Relaxed crystal structures

NbW (P4/nmm), relaxed in r2SCAN:
{"group": "P4/nmm", "origin": 2, "cell": {"a": 3.214, "c": 6.508}, "sites": [["W", "2c", 0.25, 0.25, 0.1187], ["Nb", "2c", 0.25, 0.25, 0.6299]]}

VW (P4/nmm), relaxed in r2SCAN:
{"group": "P4/nmm", "origin": 2, "cell": {"a": 3.083, "c": 6.12}, "sites": [["W", "2c", 0.25, 0.25, 0.1308], ["V", "2c", 0.25, 0.25, 0.6208]]}

NbW (Cmme), relaxed in r2SCAN:
{"group": "Cmme", "cell": {"a": 3.213, "b": 4.56, "c": 9.186}, "sites": [["W", "4g", 0, 0.25, 0.1183], ["Nb", "4g", 0, 0.25, 0.6323]]}

NbW (Cmmm), relaxed in r2SCAN:
{"group": "Cmmm", "cell": {"a": 3.209, "b": 4.543, "c": 13.876}, "sites": [["W", "2a", 0, 0, 0], ["W", "4l", 0, 0.5, 0.1584], ["Nb", "4k", 0, 0, 0.324], ["Nb", "2c", 0.5, 0, 0.5]]}

NbW (Imma), relaxed in r2SCAN:
{"group": "Imma", "cell": {"a": 3.217, "b": 4.553, "c": 9.189}, "sites": [["W", "4e", 0, 0.25, 0.1292], ["Nb", "4e", 0, 0.25, 0.6218]]}

NbW (Cmmm), relaxed in r2SCAN:
{"group": "Cmmm", "cell": {"a": 3.216, "b": 13.724, "c": 4.576}, "sites": [["W", "2a", 0, 0, 0], ["W", "4j", 0, 0.1701, 0.5], ["Nb", "4i", 0, 0.3361, 0], ["Nb", "2c", 0.5, 0, 0.5]]}
